Relaxed structures from a DFT study of these cases:
- a 2-atom Ag cluster on α-cristobalite SiO2(101) with 4.9 F per nm²
- a single Ag adatom on α-cristobalite SiO2(101) with 4.9 F per nm²
- a 3-atom Ag cluster on α-cristobalite SiO2(101) with 4.9 F per nm²
- a 4-atom Ag cluster on α-cristobalite SiO2(101) with 4.9 F per nm²
- a 5-atom Ag cluster on α-cristobalite SiO2(101) with 4.9 F per nm²
- a 6-atom Ag cluster on α-cristobalite SiO2(101) with 4.9 F per nm²

They can include metastable forms and reference structures, such as a clean host or a free molecule. Learned potentials proposed many of the starting structures, and made any amorphous part.

A slab (AgF8H8O56Si32, net moment 1 μB), relaxed in r2SCAN+rVV10 with the first 40 atoms held:
105
Lattice="12.8567 0 0 -2.0524 12.6918 0 0 0 26.7" pbc="T T F"
H 7.08 2.814 2
H 3.353 5.987 2
H -0.375 9.16 2
H 8.755 12.333 2
H 1.73 0.184 2.474
H 10.859 3.357 2.474
H 7.132 6.53 2.474
H 3.405 9.703 2.474
O 5.86 1.102 3.332
O 2.133 4.275 3.332
O 11.262 7.448 3.332
O 7.535 10.621 3.332
Si 6.589 2.542 3.355
Si 2.862 5.715 3.355
Si -0.866 8.888 3.355
Si 8.264 12.061 3.355
Si 2.254 0.294 3.843
O 9.267 0.518 3.774
Si 11.383 3.467 3.843
O 5.539 3.691 3.774
Si 7.656 6.64 3.843
O 1.812 6.864 3.774
Si 3.929 9.813 3.843
O 10.941 10.037 3.774
O 0 2.816 3.898
O 9.129 5.989 3.898
O 5.402 9.162 3.898
O 1.675 12.335 3.898
Si 5.232 0.017 4.345
O 2.383 1.84 4.29
Si 1.505 3.19 4.345
O 11.512 5.013 4.29
Si 10.634 6.363 4.345
O 7.785 8.186 4.29
Si 6.907 9.536 4.345
O 4.058 11.359 4.29
O 7.806 2.578 4.414
O 4.078 5.75 4.414
O 0.351 8.923 4.414
O 9.48 12.096 4.414
Si 9.104 1.719 4.845
Si 5.376 4.892 4.846
Si 1.649 8.065 4.846
Si 10.778 11.238 4.846
O 10.408 2.674 4.866
O 6.68 5.847 4.865
O 2.953 9.02 4.865
O -0.774 12.192 4.865
O 5.265 0.648 5.833
O 1.536 3.82 5.832
O 10.665 6.995 5.832
O 6.936 10.168 5.832
O 8.902 1.127 6.331
O 5.176 4.297 6.331
O 1.449 7.47 6.33
O 10.578 10.646 6.332
Si 4.716 0.378 7.325
O 0.252 2.109 7.325
Si 0.988 3.547 7.324
O 9.373 5.288 7.322
Si 10.115 6.723 7.324
O 5.644 8.463 7.326
Si 6.389 9.895 7.324
O 1.925 11.634 7.328
O 3.673 1.536 7.735
O -0.057 4.704 7.735
O 9.07 7.878 7.736
O 5.349 11.055 7.739
Si 9.521 1.286 7.816
Si 5.791 4.454 7.819
Si 2.063 7.624 7.819
Si -1.662 10.796 7.82
O 10.991 0.627 7.875
O 7.261 3.793 7.884
O 3.534 6.964 7.884
O -0.189 10.141 7.877
O 9.665 2.839 8.231
O 5.937 6.008 8.23
O 2.21 9.178 8.231
O -1.522 12.349 8.241
Si 12.497 0.993 8.313
Si 8.768 4.17 8.307
Si 5.04 7.339 8.309
Si 1.316 10.512 8.308
O 5.934 0.42 8.383
O 2.206 3.592 8.381
O 11.333 6.762 8.38
O 7.61 9.932 8.379
O 8.537 0.518 8.834
Si 3.508 2.742 8.797
O 4.81 3.684 8.836
Si -0.221 5.911 8.795
O 1.081 6.853 8.834
Si 8.911 9.082 8.801
O 10.224 10.009 8.834
Si 5.184 12.262 8.798
F 12.534 1.569 9.776
F 8.799 4.728 9.776
F 5.073 7.897 9.777
F 1.346 11.067 9.778
F 3.297 2.154 10.233
F -0.432 5.325 10.232
F 8.697 8.485 10.234
F 4.978 11.681 10.239
Ag 8.429 11.892 11.004

A slab (AgF8H8O56Si32, net moment 1 μB), relaxed in r2SCAN+rVV10 with the first 40 atoms held:
105
Lattice="12.8567 0 0 -2.0524 12.6918 0 0 0 26.7" pbc="T T F"
H 7.08 2.814 2
H 3.353 5.987 2
H -0.375 9.16 2
H 8.755 12.333 2
H 1.73 0.184 2.474
H 10.859 3.357 2.474
H 7.132 6.53 2.474
H 3.405 9.703 2.474
O 5.86 1.102 3.332
O 2.133 4.275 3.332
O 11.262 7.448 3.332
O 7.535 10.621 3.332
Si 6.589 2.542 3.355
Si 2.862 5.715 3.355
Si -0.866 8.888 3.355
Si 8.264 12.061 3.355
Si 2.254 0.294 3.843
O 9.267 0.518 3.774
Si 11.383 3.467 3.843
O 5.539 3.691 3.774
Si 7.656 6.64 3.843
O 1.812 6.864 3.774
Si 3.929 9.813 3.843
O 10.941 10.037 3.774
O 0 2.816 3.898
O 9.129 5.989 3.898
O 5.402 9.162 3.898
O 1.675 12.335 3.898
Si 5.232 0.017 4.345
O 2.383 1.84 4.29
Si 1.505 3.19 4.345
O 11.512 5.013 4.29
Si 10.634 6.363 4.345
O 7.785 8.186 4.29
Si 6.907 9.536 4.345
O 4.058 11.359 4.29
O 7.806 2.578 4.414
O 4.078 5.75 4.414
O 0.351 8.923 4.414
O 9.48 12.096 4.414
Si 9.103 1.718 4.846
Si 5.376 4.891 4.846
Si 1.65 8.065 4.845
Si 10.778 11.237 4.846
O 10.408 2.674 4.867
O 6.68 5.847 4.866
O 2.953 9.021 4.866
O -0.774 12.192 4.866
O 5.263 0.649 5.832
O 1.534 3.821 5.833
O 10.664 6.994 5.833
O 6.939 10.169 5.832
O 8.903 1.124 6.331
O 5.175 4.299 6.332
O 1.453 7.467 6.329
O 10.578 10.643 6.332
Si 4.712 0.384 7.324
O 0.244 2.116 7.329
Si 0.984 3.552 7.325
O 9.37 5.291 7.327
Si 10.112 6.726 7.324
O 5.645 8.465 7.324
Si 6.388 9.9 7.324
O 1.912 11.644 7.326
O 3.67 1.546 7.731
O -0.062 4.709 7.734
O 9.069 7.886 7.732
O 5.342 11.058 7.731
Si 9.518 1.282 7.82
Si 5.792 4.455 7.819
Si 2.067 7.629 7.817
Si -1.666 10.8 7.821
O 10.988 0.62 7.884
O 7.26 3.791 7.885
O 3.536 6.968 7.894
O -0.196 10.138 7.889
O 9.665 2.837 8.229
O 5.941 6.011 8.228
O 2.213 9.188 8.216
O -1.518 12.355 8.232
Si 12.494 0.995 8.311
Si 8.766 4.167 8.31
Si 5.046 7.343 8.31
Si 1.311 10.517 8.307
O 5.929 0.423 8.383
O 2.201 3.6 8.382
O 11.328 6.768 8.385
O 7.603 9.942 8.383
O 8.536 0.511 8.836
Si 3.505 2.749 8.796
O 4.807 3.692 8.838
Si -0.225 5.917 8.795
O 1.078 6.86 8.828
Si 8.906 9.09 8.797
O 10.209 10.031 8.837
Si 5.179 12.263 8.795
F 12.525 1.552 9.78
F 8.799 4.725 9.778
F 5.093 7.902 9.78
F 1.352 11.069 9.779
F 3.292 2.158 10.231
F -0.428 5.334 10.234
F 8.692 8.499 10.231
F 4.965 11.67 10.229
Ag 2.318 8.232 11.381

A slab (AgF8H8O56Si32, net moment 1 μB), relaxed in PBEsol with the first 40 atoms held:
105
Lattice="12.8567 0 0 -2.0524 12.6918 0 0 0 26.7" pbc="T T F"
H 7.08 2.814 2
H 3.353 5.987 2
H -0.375 9.16 2
H 8.755 12.333 2
H 1.73 0.184 2.474
H 10.859 3.357 2.474
H 7.132 6.53 2.474
H 3.405 9.703 2.474
O 5.86 1.102 3.332
O 2.133 4.275 3.332
O 11.262 7.448 3.332
O 7.535 10.621 3.332
Si 6.589 2.542 3.355
Si 2.862 5.715 3.355
Si -0.866 8.888 3.355
Si 8.264 12.061 3.355
Si 2.254 0.294 3.843
O 9.267 0.518 3.774
Si 11.383 3.467 3.843
O 5.539 3.691 3.774
Si 7.656 6.64 3.843
O 1.812 6.864 3.774
Si 3.929 9.813 3.843
O 10.941 10.037 3.774
O 0 2.816 3.898
O 9.129 5.989 3.898
O 5.402 9.162 3.898
O 1.675 12.335 3.898
Si 5.232 0.017 4.345
O 2.383 1.84 4.29
Si 1.505 3.19 4.345
O 11.512 5.013 4.29
Si 10.634 6.363 4.345
O 7.785 8.186 4.29
Si 6.907 9.536 4.345
O 4.058 11.359 4.29
O 7.806 2.578 4.414
O 4.078 5.75 4.414
O 0.351 8.923 4.414
O 9.48 12.096 4.414
Si 9.107 1.718 4.857
O 10.414 2.675 4.882
Si 5.379 4.891 4.858
O 6.686 5.849 4.882
Si 1.652 8.064 4.858
O 2.959 9.022 4.882
Si 10.781 11.237 4.859
O -0.768 12.194 4.882
O 5.263 0.641 5.845
O 1.535 3.814 5.845
O 10.664 6.988 5.844
O 6.935 10.161 5.845
O 8.904 1.132 6.354
O 5.178 4.303 6.354
O 1.451 7.475 6.354
O 10.579 10.651 6.356
Si 0.993 3.556 7.35
Si 10.121 6.732 7.349
Si 6.395 9.905 7.35
Si 4.722 0.388 7.35
O 0.25 2.118 7.377
O 9.371 5.297 7.374
O 5.641 8.472 7.378
O 1.923 11.643 7.38
Si 9.527 1.294 7.847
O 3.675 1.555 7.752
Si 5.797 4.462 7.85
O -0.055 4.723 7.752
Si 2.07 7.633 7.85
O 9.072 7.897 7.753
O 5.351 11.074 7.757
O 10.996 0.616 7.91
O 7.266 3.783 7.918
O 3.538 6.954 7.919
O -0.184 10.131 7.912
Si -1.655 10.805 7.851
O 9.688 2.848 8.273
O 5.959 6.018 8.272
O 2.232 9.188 8.274
O -1.499 12.358 8.283
O 5.942 0.448 8.414
Si 12.499 0.996 8.369
O 2.214 3.621 8.413
Si 8.77 4.173 8.364
O 11.342 6.791 8.411
Si 5.042 7.343 8.365
O 7.618 9.961 8.41
Si 1.318 10.515 8.365
Si 3.513 2.754 8.831
Si -0.216 5.923 8.83
Si 8.915 9.094 8.836
Si 5.189 12.274 8.833
O 8.546 0.534 8.883
O 4.819 3.7 8.885
O 1.09 6.869 8.883
O 10.233 10.025 8.883
F 12.524 1.554 9.847
F 8.79 4.714 9.847
F 5.063 7.882 9.849
F 1.337 11.053 9.849
F 3.293 2.162 10.273
F -0.436 5.333 10.273
F 8.693 8.493 10.275
F 4.974 11.688 10.279
Ag 8.423 11.888 11.06

A slab (AgF8H8O56Si32, net moment 1 μB), relaxed in rev-vdW-DF2 with the first 40 atoms held:
105
Lattice="12.8567 0 0 -2.0524 12.6918 0 0 0 26.7" pbc="T T F"
H 7.08 2.814 2
H 3.353 5.987 2
H -0.375 9.16 2
H 8.755 12.333 2
H 1.73 0.184 2.474
H 10.859 3.357 2.474
H 7.132 6.53 2.474
H 3.405 9.703 2.474
O 5.86 1.102 3.332
O 2.133 4.275 3.332
O 11.262 7.448 3.332
O 7.535 10.621 3.332
Si 6.589 2.542 3.355
Si 2.862 5.715 3.355
Si -0.866 8.888 3.355
Si 8.264 12.061 3.355
Si 2.254 0.294 3.843
O 9.267 0.518 3.774
Si 11.383 3.467 3.843
O 5.539 3.691 3.774
Si 7.656 6.64 3.843
O 1.812 6.864 3.774
Si 3.929 9.813 3.843
O 10.941 10.037 3.774
O 0 2.816 3.898
O 9.129 5.989 3.898
O 5.402 9.162 3.898
O 1.675 12.335 3.898
Si 5.232 0.017 4.345
O 2.383 1.84 4.29
Si 1.505 3.19 4.345
O 11.512 5.013 4.29
Si 10.634 6.363 4.345
O 7.785 8.186 4.29
Si 6.907 9.536 4.345
O 4.058 11.359 4.29
O 7.806 2.578 4.414
O 4.078 5.75 4.414
O 0.351 8.923 4.414
O 9.48 12.096 4.414
Si 9.105 1.715 4.865
O 10.416 2.674 4.893
Si 5.377 4.888 4.865
O 6.688 5.848 4.892
Si 1.65 8.061 4.864
O 2.961 9.021 4.892
Si 10.779 11.234 4.865
O -0.766 12.193 4.892
O 5.263 0.653 5.844
O 1.536 3.827 5.844
O 10.667 6.998 5.844
O 6.937 10.172 5.845
O 8.892 1.112 6.357
O 5.165 4.285 6.357
O 1.438 7.457 6.357
O 10.565 10.634 6.358
Si 4.698 0.377 7.34
O 0.238 2.094 7.331
Si 0.97 3.546 7.339
O 9.361 5.272 7.334
Si 10.098 6.721 7.339
O 5.632 8.446 7.338
Si 6.374 9.893 7.341
O 1.912 11.618 7.338
O 3.634 1.534 7.745
O -0.097 4.701 7.746
O 9.034 7.878 7.744
O 5.314 11.053 7.748
O 10.988 0.58 7.915
Si 9.518 1.265 7.854
O 7.259 3.749 7.92
Si 5.788 4.434 7.855
O 3.531 6.92 7.921
Si 2.06 7.606 7.855
O -0.192 10.096 7.914
Si -1.665 10.778 7.856
Si 12.499 0.979 8.346
O 9.69 2.825 8.277
Si 8.769 4.154 8.346
O 5.96 5.995 8.275
Si 5.041 7.325 8.348
O 2.232 9.166 8.277
Si 1.316 10.498 8.347
O -1.497 12.338 8.284
O 5.909 0.436 8.422
O 2.178 3.604 8.423
O 11.306 6.773 8.424
O 7.584 9.948 8.423
Si 3.481 2.733 8.834
Si -0.247 5.901 8.834
Si 8.885 9.075 8.836
Si 5.158 12.255 8.833
O 8.527 0.503 8.885
O 4.798 3.673 8.886
O 1.069 6.841 8.884
O 10.209 10.005 8.885
F 12.534 1.573 9.817
F 8.801 4.732 9.822
F 5.073 7.899 9.826
F 1.343 11.072 9.824
F 3.264 2.127 10.277
F -0.466 5.296 10.277
F 8.666 8.458 10.275
F 4.941 11.651 10.277
Ag 8.467 11.911 11.525

A slab (Ag2F8H8O56Si32), relaxed in r2SCAN+rVV10 with the first 40 atoms held:
106
Lattice="12.8567 0 0 -2.0524 12.6918 0 0 0 26.7" pbc="T T F"
H 7.08 2.814 2
H 3.353 5.987 2
H -0.375 9.16 2
H 8.755 12.333 2
H 1.73 0.184 2.474
H 10.859 3.357 2.474
H 7.132 6.53 2.474
H 3.405 9.703 2.474
O 5.86 1.102 3.332
O 2.133 4.275 3.332
O 11.262 7.448 3.332
O 7.535 10.621 3.332
Si 6.589 2.542 3.355
Si 2.862 5.715 3.355
Si -0.866 8.888 3.355
Si 8.264 12.061 3.355
Si 2.254 0.294 3.843
O 9.267 0.518 3.774
Si 11.383 3.467 3.843
O 5.539 3.691 3.774
Si 7.656 6.64 3.843
O 1.812 6.864 3.774
Si 3.929 9.813 3.843
O 10.941 10.037 3.774
O 0 2.816 3.898
O 9.129 5.989 3.898
O 5.402 9.162 3.898
O 1.675 12.335 3.898
Si 5.232 0.017 4.345
O 2.383 1.84 4.29
Si 1.505 3.19 4.345
O 11.512 5.013 4.29
Si 10.634 6.363 4.345
O 7.785 8.186 4.29
Si 6.907 9.536 4.345
O 4.058 11.359 4.29
O 7.806 2.578 4.414
O 4.078 5.75 4.414
O 0.351 8.923 4.414
O 9.48 12.096 4.414
Si 9.104 1.718 4.846
Si 5.377 4.892 4.844
Si 1.649 8.065 4.846
Si 10.778 11.237 4.846
O 10.408 2.673 4.866
O 6.68 5.847 4.866
O 2.953 9.02 4.866
O -0.774 12.193 4.866
O 5.263 0.648 5.833
O 1.533 3.822 5.832
O 10.666 7 5.83
O 6.935 10.168 5.832
O 8.901 1.124 6.331
O 5.184 4.292 6.331
O 1.449 7.47 6.332
O 10.576 10.644 6.331
Si 4.712 0.379 7.324
O 0.236 2.119 7.326
Si 0.973 3.555 7.321
O 9.365 5.294 7.305
Si 10.107 6.729 7.318
O 5.625 8.478 7.327
Si 6.38 9.906 7.324
O 1.913 11.639 7.329
O 3.666 1.543 7.723
O -0.066 4.716 7.729
O 9.064 7.889 7.726
O 5.344 11.075 7.729
Si 9.515 1.286 7.82
Si 5.803 4.47 7.814
Si 2.056 7.628 7.824
Si -1.67 10.8 7.821
O 10.983 0.619 7.887
O 7.266 3.804 7.907
O 3.526 6.966 7.897
O -0.199 10.14 7.888
O 9.67 2.843 8.219
O 5.934 6.025 8.214
O 2.204 9.184 8.231
O -1.522 12.356 8.229
Si 12.489 0.995 8.31
Si 8.782 4.179 8.313
Si 5.032 7.354 8.315
Si 1.307 10.516 8.312
O 5.923 0.43 8.387
O 2.193 3.598 8.38
O 11.32 6.768 8.382
O 7.596 9.942 8.384
O 8.529 0.527 8.84
Si 3.493 2.744 8.783
O 4.802 3.693 8.828
Si -0.234 5.919 8.797
O 1.068 6.862 8.836
Si 8.899 9.089 8.796
O 10.202 10.033 8.835
Si 5.177 12.273 8.8
F 12.527 1.553 9.778
F 8.861 4.751 9.771
F 5.072 7.91 9.782
F 1.34 11.075 9.78
F 3.311 2.169 10.229
F -0.442 5.325 10.23
F 8.692 8.498 10.23
F 4.966 11.677 10.231
Ag 5.678 4.217 11.163
Ag 6.893 5.192 13.145

A slab (Ag2F8H8O56Si32), relaxed in r2SCAN+rVV10 with the first 40 atoms held:
106
Lattice="12.8567 0 0 -2.0524 12.6918 0 0 0 26.7" pbc="T T F"
H 7.08 2.814 2
H 3.353 5.987 2
H -0.375 9.16 2
H 8.755 12.333 2
H 1.73 0.184 2.474
H 10.859 3.357 2.474
H 7.132 6.53 2.474
H 3.405 9.703 2.474
O 5.86 1.102 3.332
O 2.133 4.275 3.332
O 11.262 7.448 3.332
O 7.535 10.621 3.332
Si 6.589 2.542 3.355
Si 2.862 5.715 3.355
Si -0.866 8.888 3.355
Si 8.264 12.061 3.355
Si 2.254 0.294 3.843
O 9.267 0.518 3.774
Si 11.383 3.467 3.843
O 5.539 3.691 3.774
Si 7.656 6.64 3.843
O 1.812 6.864 3.774
Si 3.929 9.813 3.843
O 10.941 10.037 3.774
O 0 2.816 3.898
O 9.129 5.989 3.898
O 5.402 9.162 3.898
O 1.675 12.335 3.898
Si 5.232 0.017 4.345
O 2.383 1.84 4.29
Si 1.505 3.19 4.345
O 11.512 5.013 4.29
Si 10.634 6.363 4.345
O 7.785 8.186 4.29
Si 6.907 9.536 4.345
O 4.058 11.359 4.29
O 7.806 2.578 4.414
O 4.078 5.75 4.414
O 0.351 8.923 4.414
O 9.48 12.096 4.414
Si 9.103 1.718 4.846
Si 5.376 4.891 4.845
Si 1.649 8.065 4.846
Si 10.78 11.238 4.845
O 10.407 2.673 4.867
O 6.68 5.847 4.867
O 2.954 9.018 4.866
O -0.774 12.194 4.866
O 5.262 0.647 5.833
O 1.534 3.821 5.832
O 10.666 6.99 5.835
O 6.939 10.161 5.837
O 8.899 1.124 6.331
O 5.173 4.297 6.33
O 1.441 7.478 6.333
O 10.586 10.646 6.333
Si 4.701 0.359 7.319
O 0.223 2.112 7.306
Si 0.97 3.546 7.319
O 9.358 5.279 7.314
Si 10.113 6.708 7.322
O 5.635 8.446 7.309
Si 6.371 9.883 7.32
O 1.92 11.608 7.297
O 3.651 1.513 7.73
O -0.077 4.701 7.726
O 9.07 7.872 7.733
O 5.33 11.042 7.73
Si 9.506 1.276 7.823
Si 5.778 4.444 7.823
Si 2.052 7.615 7.825
Si -1.663 10.812 7.824
O 10.975 0.613 7.892
O 7.249 3.784 7.894
O 3.526 6.958 7.88
O -0.197 10.15 7.906
O 9.651 2.83 8.239
O 5.925 5.999 8.241
O -1.524 12.365 8.236
Si 12.482 1.001 8.307
Si 8.757 4.163 8.308
Si 5.03 7.332 8.304
O 2.198 9.167 8.254
Si 1.316 10.511 8.318
O 5.913 0.404 8.384
O 2.184 3.572 8.382
O 11.317 6.742 8.394
O 7.577 9.912 8.396
O 8.521 0.499 8.831
Si 3.489 2.721 8.791
O 4.791 3.666 8.827
Si -0.23 5.894 8.81
O 1.089 6.81 8.827
Si 8.9 9.086 8.778
O 10.185 10.048 8.823
Si 5.166 12.248 8.794
F 12.518 1.574 9.769
F 8.799 4.74 9.771
F 5.067 7.908 9.767
F 1.408 11.137 9.759
F 3.284 2.135 10.229
F -0.445 5.262 10.227
F 8.735 8.495 10.233
F 4.962 11.654 10.229
Ag 11.274 8.371 11.188
Ag 0.881 8.75 11.609

A slab (Ag2F8H8O56Si32), relaxed in r2SCAN+rVV10 with the first 40 atoms held:
106
Lattice="12.8567 0 0 -2.0524 12.6918 0 0 0 26.7" pbc="T T F"
H 7.08 2.814 2
H 3.353 5.987 2
H -0.375 9.16 2
H 8.755 12.333 2
H 1.73 0.184 2.474
H 10.859 3.357 2.474
H 7.132 6.53 2.474
H 3.405 9.703 2.474
O 5.86 1.102 3.332
O 2.133 4.275 3.332
O 11.262 7.448 3.332
O 7.535 10.621 3.332
Si 6.589 2.542 3.355
Si 2.862 5.715 3.355
Si -0.866 8.888 3.355
Si 8.264 12.061 3.355
Si 2.254 0.294 3.843
O 9.267 0.518 3.774
Si 11.383 3.467 3.843
O 5.539 3.691 3.774
Si 7.656 6.64 3.843
O 1.812 6.864 3.774
Si 3.929 9.813 3.843
O 10.941 10.037 3.774
O 0 2.816 3.898
O 9.129 5.989 3.898
O 5.402 9.162 3.898
O 1.675 12.335 3.898
Si 5.232 0.017 4.345
O 2.383 1.84 4.29
Si 1.505 3.19 4.345
O 11.512 5.013 4.29
Si 10.634 6.363 4.345
O 7.785 8.186 4.29
Si 6.907 9.536 4.345
O 4.058 11.359 4.29
O 7.806 2.578 4.414
O 4.078 5.75 4.414
O 0.351 8.923 4.414
O 9.48 12.096 4.414
Si 9.104 1.719 4.847
Si 5.376 4.892 4.845
Si 1.649 8.064 4.846
Si 10.778 11.237 4.846
O 10.409 2.672 4.866
O 6.68 5.846 4.867
O 2.953 9.02 4.867
O -0.774 12.193 4.867
O 5.266 0.645 5.835
O 1.537 3.821 5.833
O 10.669 6.999 5.83
O 6.936 10.167 5.832
O 8.901 1.132 6.334
O 5.173 4.301 6.335
O 1.447 7.469 6.331
O 10.577 10.642 6.33
Si 4.728 0.362 7.328
O 0.283 2.098 7.339
Si 0.997 3.545 7.327
O 9.406 5.252 7.292
Si 10.119 6.702 7.318
O 5.645 8.447 7.31
Si 6.383 9.887 7.322
O 1.925 11.624 7.329
O 3.682 1.523 7.741
O -0.054 4.691 7.746
O 9.061 7.845 7.738
O 5.33 11.032 7.737
Si 9.526 1.265 7.822
Si 5.809 4.461 7.812
Si 2.062 7.619 7.82
Si -1.664 10.782 7.82
O 11.006 0.621 7.857
O 7.279 3.807 7.868
O 3.532 6.955 7.883
O -0.191 10.126 7.876
O 5.934 6.008 8.245
O 2.211 9.172 8.237
O -1.517 12.334 8.247
Si 12.505 0.981 8.311
O 9.663 2.815 8.256
Si 8.789 4.162 8.312
Si 5.036 7.341 8.307
Si 1.313 10.504 8.31
O 5.946 0.408 8.385
O 2.228 3.602 8.374
O 11.335 6.753 8.379
O 7.604 9.916 8.376
O 8.575 0.441 8.82
Si 3.516 2.737 8.786
O 4.839 3.664 8.84
Si -0.222 5.904 8.801
O 1.083 6.844 8.835
Si 8.904 9.06 8.792
O 10.212 9.996 8.825
Si 5.191 12.238 8.812
F 8.844 4.8 9.746
F 12.521 1.539 9.781
F 5.065 7.911 9.771
F 1.335 11.066 9.778
F 3.323 2.171 10.238
F -0.432 5.321 10.24
F 8.692 8.483 10.233
F 4.97 11.621 10.233
Ag 6.315 2.614 10.775
Ag 8.414 1.882 11.973

A slab (Ag2F8H8O56Si32), relaxed in r2SCAN+rVV10 with the first 40 atoms held:
106
Lattice="12.8567 0 0 -2.0524 12.6918 0 0 0 26.7" pbc="T T F"
H 7.08 2.814 2
H 3.353 5.987 2
H -0.375 9.16 2
H 8.755 12.333 2
H 1.73 0.184 2.474
H 10.859 3.357 2.474
H 7.132 6.53 2.474
H 3.405 9.703 2.474
O 5.86 1.102 3.332
O 2.133 4.275 3.332
O 11.262 7.448 3.332
O 7.535 10.621 3.332
Si 6.589 2.542 3.355
Si 2.862 5.715 3.355
Si -0.866 8.888 3.355
Si 8.264 12.061 3.355
Si 2.254 0.294 3.843
O 9.267 0.518 3.774
Si 11.383 3.467 3.843
O 5.539 3.691 3.774
Si 7.656 6.64 3.843
O 1.812 6.864 3.774
Si 3.929 9.813 3.843
O 10.941 10.037 3.774
O 0 2.816 3.898
O 9.129 5.989 3.898
O 5.402 9.162 3.898
O 1.675 12.335 3.898
Si 5.232 0.017 4.345
O 2.383 1.84 4.29
Si 1.505 3.19 4.345
O 11.512 5.013 4.29
Si 10.634 6.363 4.345
O 7.785 8.186 4.29
Si 6.907 9.536 4.345
O 4.058 11.359 4.29
O 7.806 2.578 4.414
O 4.078 5.75 4.414
O 0.351 8.923 4.414
O 9.48 12.096 4.414
Si 9.103 1.719 4.846
Si 5.376 4.891 4.846
Si 1.649 8.065 4.847
Si 10.778 11.238 4.845
O 10.407 2.673 4.865
O 6.68 5.847 4.865
O 2.954 9.018 4.864
O -0.774 12.191 4.867
O 5.268 0.651 5.831
O 1.534 3.819 5.833
O 10.666 6.991 5.834
O 6.937 10.166 5.833
O 8.901 1.123 6.331
O 5.175 4.296 6.33
O 1.446 7.478 6.334
O 10.572 10.649 6.336
Si 4.721 0.343 7.318
O 0.253 2.083 7.298
Si 0.984 3.526 7.321
O 9.385 5.265 7.316
Si 10.131 6.696 7.326
O 5.697 8.431 7.336
Si 6.404 9.881 7.327
O 1.965 11.581 7.283
O 3.658 1.479 7.743
O -0.076 4.662 7.746
O 9.08 7.85 7.746
Si 9.516 1.268 7.819
Si 5.788 4.429 7.82
Si 2.07 7.603 7.822
Si -1.645 10.799 7.813
O 5.35 11.021 7.754
O 10.987 0.607 7.876
O 7.264 3.777 7.873
O 3.553 6.966 7.85
O -0.173 10.152 7.857
O 9.661 2.819 8.244
Si 12.491 0.989 8.304
Si 8.768 4.153 8.305
O 5.931 5.977 8.257
Si 5.051 7.321 8.31
O 2.202 9.15 8.269
Si 1.336 10.502 8.308
O -1.529 12.342 8.26
O 5.936 0.394 8.379
O 2.204 3.553 8.376
O 11.35 6.739 8.38
O 7.64 9.941 8.368
O 8.54 0.487 8.832
Si 3.503 2.697 8.794
O 4.811 3.634 8.821
Si -0.211 5.875 8.811
O 1.124 6.767 8.815
Si 8.92 9.068 8.786
O 10.25 9.988 8.839
Si 5.184 12.239 8.804
F 1.387 11.151 9.737
F 12.517 1.576 9.76
F 8.791 4.728 9.768
F 5.063 7.887 9.777
F 3.296 2.126 10.236
F -0.431 5.272 10.238
F 8.719 8.51 10.239
F 4.982 11.664 10.246
Ag -1.13 8.985 10.768
Ag 0.935 8.233 12.011

A slab (Ag2F8H8O56Si32), relaxed in r2SCAN+rVV10 with the first 40 atoms held:
106
Lattice="12.8567 0 0 -2.0524 12.6918 0 0 0 26.7" pbc="T T F"
H 7.08 2.814 2
H 3.353 5.987 2
H -0.375 9.16 2
H 8.755 12.333 2
H 1.73 0.184 2.474
H 10.859 3.357 2.474
H 7.132 6.53 2.474
H 3.405 9.703 2.474
O 5.86 1.102 3.332
O 2.133 4.275 3.332
O 11.262 7.448 3.332
O 7.535 10.621 3.332
Si 6.589 2.542 3.355
Si 2.862 5.715 3.355
Si -0.866 8.888 3.355
Si 8.264 12.061 3.355
Si 2.254 0.294 3.843
O 9.267 0.518 3.774
Si 11.383 3.467 3.843
O 5.539 3.691 3.774
Si 7.656 6.64 3.843
O 1.812 6.864 3.774
Si 3.929 9.813 3.843
O 10.941 10.037 3.774
O 0 2.816 3.898
O 9.129 5.989 3.898
O 5.402 9.162 3.898
O 1.675 12.335 3.898
Si 5.232 0.017 4.345
O 2.383 1.84 4.29
Si 1.505 3.19 4.345
O 11.512 5.013 4.29
Si 10.634 6.363 4.345
O 7.785 8.186 4.29
Si 6.907 9.536 4.345
O 4.058 11.359 4.29
O 7.806 2.578 4.414
O 4.078 5.75 4.414
O 0.351 8.923 4.414
O 9.48 12.096 4.414
Si 9.104 1.719 4.845
Si 5.376 4.892 4.845
Si 1.648 8.065 4.846
Si 10.78 11.239 4.845
O 10.407 2.673 4.866
O 6.68 5.847 4.866
O 2.954 9.018 4.865
O -0.774 12.194 4.865
O 5.262 0.645 5.834
O 1.535 3.82 5.832
O 10.665 6.988 5.836
O 6.94 10.16 5.837
O 8.898 1.125 6.33
O 5.174 4.297 6.33
O 1.438 7.477 6.332
O 10.585 10.648 6.333
Si 4.699 0.349 7.317
O 0.223 2.1 7.293
Si 0.967 3.535 7.316
O 9.357 5.27 7.308
Si 10.111 6.699 7.322
O 5.637 8.435 7.298
Si 6.37 9.873 7.318
O 1.921 11.597 7.289
O 3.648 1.5 7.733
O -0.083 4.685 7.728
O 9.066 7.861 7.736
O 5.325 11.029 7.731
Si 9.502 1.271 7.823
Si 5.773 4.439 7.825
Si 2.047 7.608 7.824
Si -1.668 10.808 7.826
O 10.972 0.611 7.894
O 7.245 3.782 7.899
O 3.523 6.955 7.874
O -0.201 10.148 7.908
O 9.643 2.823 8.247
O -1.531 12.359 8.245
Si 12.48 0.998 8.303
Si 8.755 4.16 8.308
O 5.917 5.992 8.25
Si 5.026 7.328 8.298
O 2.189 9.158 8.261
Si 1.314 10.506 8.314
O 5.909 0.389 8.385
O 2.178 3.557 8.383
O 11.316 6.73 8.393
O 7.571 9.898 8.398
O 8.515 0.489 8.827
Si 3.485 2.71 8.791
O 4.785 3.656 8.823
Si -0.232 5.882 8.809
O 1.087 6.796 8.822
Si 8.898 9.076 8.779
O 10.179 10.041 8.82
Si 5.163 12.236 8.794
F 12.519 1.585 9.759
F 8.8 4.744 9.768
F 5.061 7.914 9.758
F 1.409 11.137 9.754
F 3.285 2.125 10.23
F -0.444 5.258 10.229
F 8.728 8.488 10.235
F 4.963 11.645 10.23
Ag 11.233 8.335 11.224
Ag 0.82 8.818 11.643
